Relaxed structures: Sc6SnGeS4

A uniaxial stress strained Sc6SnGeS4 along [010]. Positive strain is tensile. Indices refer to the conventional cell of the ordered crystal (C2/m). On the hexagonal axes of the simpler crystal in which Sn and Ge aren't told apart, [010] is of the type <11-20>. The atoms and the rest of the lattice relaxed, so that the only stress is the imposed one.

Sc6SnGeS4 (C2/m), -2% uniaxial strain along [010], relaxed in r2SCAN:
{"group": "C2/m", "cell": {"a": 20.186, "b": 3.655, "c": 6.612, "beta": 108.36}, "sites": [["Ge", "2a", 0, 0, 0], ["S", "4i", 0.1703, 0, 0.5028], ["S", "4i", 0.1734, 0.5, 0.0098], ["Sc", "4i", 0.0887, 0.5, 0.2432], ["Sc", "4i", 0.0951, 0, 0.7785], ["Sc", "4i", 0.2495, 0.5, 0.7446], ["Sn", "2d", 0, 0.5, 0.5]]}

Sc6SnGeS4 (C2/m), -2% uniaxial strain along [010], relaxed in PBEsol:
{"group": "C2/m", "cell": {"a": 20.677, "b": 3.6, "c": 6.276, "beta": 107.6}, "sites": [["Ge", "2a", 0, 0, 0], ["S", "4i", 0.1717, 0, 0.8404], ["S", "4i", 0.1748, 0.5, 0.3408], ["Sc", "4i", 0.0969, 0.5, 0.9436], ["Sc", "4i", 0.1018, 0, 0.4272], ["Sc", "4i", 0.2498, 0.5, 0.7517], ["Sn", "2d", 0, 0.5, 0.5]]}

Sc6SnGeS4 (C2/m), -1% uniaxial strain along [010], relaxed in r2SCAN:
{"group": "C2/m", "cell": {"a": 20.141, "b": 3.693, "c": 6.595, "beta": 108.61}, "sites": [["Ge", "2a", 0, 0, 0], ["S", "4i", 0.1702, 0, 0.5026], ["S", "4i", 0.1734, 0.5, 0.0094], ["Sc", "4i", 0.0884, 0.5, 0.2423], ["Sc", "4i", 0.0948, 0, 0.7778], ["Sc", "4i", 0.2495, 0.5, 0.7444], ["Sn", "2d", 0, 0.5, 0.5]]}

Sc6SnGeS4 (C2/m), -1% uniaxial strain along [010], relaxed in PBEsol:
{"group": "C2/m", "cell": {"a": 20.537, "b": 3.637, "c": 6.248, "beta": 107.2}, "sites": [["Ge", "2a", 0, 0, 0], ["S", "4i", 0.1714, 0, 0.8408], ["S", "4i", 0.1748, 0.5, 0.3411], ["Sc", "4i", 0.096, 0.5, 0.9445], ["Sc", "4i", 0.1016, 0, 0.4275], ["Sc", "4i", 0.2497, 0.5, 0.7522], ["Sn", "2d", 0, 0.5, 0.5]]}

Sc6SnGeS4 (C2/m), +1% uniaxial strain along [010], relaxed in r2SCAN:
{"group": "C2/m", "cell": {"a": 20.061, "b": 3.767, "c": 6.56, "beta": 108.98}, "sites": [["Ge", "2d", 0, 0.5, 0.5], ["S", "4i", 0.1703, 0.5, 0.0025], ["S", "4i", 0.1732, 0, 0.5086], ["Sc", "4i", 0.0881, 0, 0.7408], ["Sc", "4i", 0.0943, 0.5, 0.2756], ["Sc", "4i", 0.2496, 0, 0.2444], ["Sn", "2a", 0, 0, 0]]}

Sc6SnGeS4 (C2/m), +1% uniaxial strain along [010], relaxed in PBEsol:
{"group": "C2/m", "cell": {"a": 20.296, "b": 3.71, "c": 6.198, "beta": 106.5}, "sites": [["Ge", "2a", 0, 0, 0], ["S", "4i", 0.1712, 0, 0.8414], ["S", "4i", 0.1748, 0.5, 0.3417], ["Sc", "4i", 0.0952, 0.5, 0.9459], ["Sc", "4i", 0.1015, 0, 0.4286], ["Sc", "4i", 0.2496, 0.5, 0.7526], ["Sn", "2d", 0, 0.5, 0.5]]}

Sc6SnGeS4 (C2/m), +2% uniaxial strain along [010], relaxed in r2SCAN:
{"group": "C2/m", "cell": {"a": 20.006, "b": 3.805, "c": 6.537, "beta": 108.99}, "sites": [["Ge", "2a", 0, 0, 0], ["S", "4i", 0.1703, 0, 0.8381], ["S", "4i", 0.1732, 0.5, 0.3382], ["Sc", "4i", 0.088, 0.5, 0.936], ["Sc", "4i", 0.094, 0, 0.414], ["Sc", "4i", 0.2496, 0.5, 0.7547], ["Sn", "2d", 0, 0.5, 0.5]]}

Sc6SnGeS4 (C2/m), +2% uniaxial strain along [010], relaxed in PBEsol:
{"group": "C2/m", "cell": {"a": 20.185, "b": 3.747, "c": 6.182, "beta": 106.26}, "sites": [["Ge", "2a", 0, 0, 0], ["S", "4i", 0.1711, 0, 0.8416], ["S", "4i", 0.1747, 0.5, 0.342], ["Sc", "4i", 0.0951, 0.5, 0.9463], ["Sc", "4i", 0.1014, 0, 0.4289], ["Sc", "4i", 0.2496, 0.5, 0.7527], ["Sn", "2d", 0, 0.5, 0.5]]}

Sc6SnGeS4 (C2/m), +2% uniaxial strain along [010], other dimensions held, relaxed in r2SCAN:
{"group": "C2/m", "cell": {"a": 20.102, "b": 3.805, "c": 6.578, "beta": 108.81}, "sites": [["Ge", "2d", 0, 0.5, 0.5], ["S", "4i", 0.1705, 0.5, 0.003], ["S", "4i", 0.1732, 0, 0.5083], ["Sc", "4i", 0.0877, 0, 0.7397], ["Sc", "4i", 0.0938, 0.5, 0.2745], ["Sc", "4i", 0.2496, 0, 0.2444], ["Sn", "2a", 0, 0, 0]]}

Sc6SnGeS4 (C2/m), +2% uniaxial strain along [010], other dimensions held, relaxed in PBEsol:
{"group": "C2/m", "cell": {"a": 20.405, "b": 3.747, "c": 6.222, "beta": 106.84}, "sites": [["Ge", "2a", 0, 0, 0], ["S", "4i", 0.1713, 0, 0.841], ["S", "4i", 0.1747, 0.5, 0.3416], ["Sc", "4i", 0.0952, 0.5, 0.9453], ["Sc", "4i", 0.1014, 0, 0.4276], ["Sc", "4i", 0.2497, 0.5, 0.7525], ["Sn", "2d", 0, 0.5, 0.5]]}
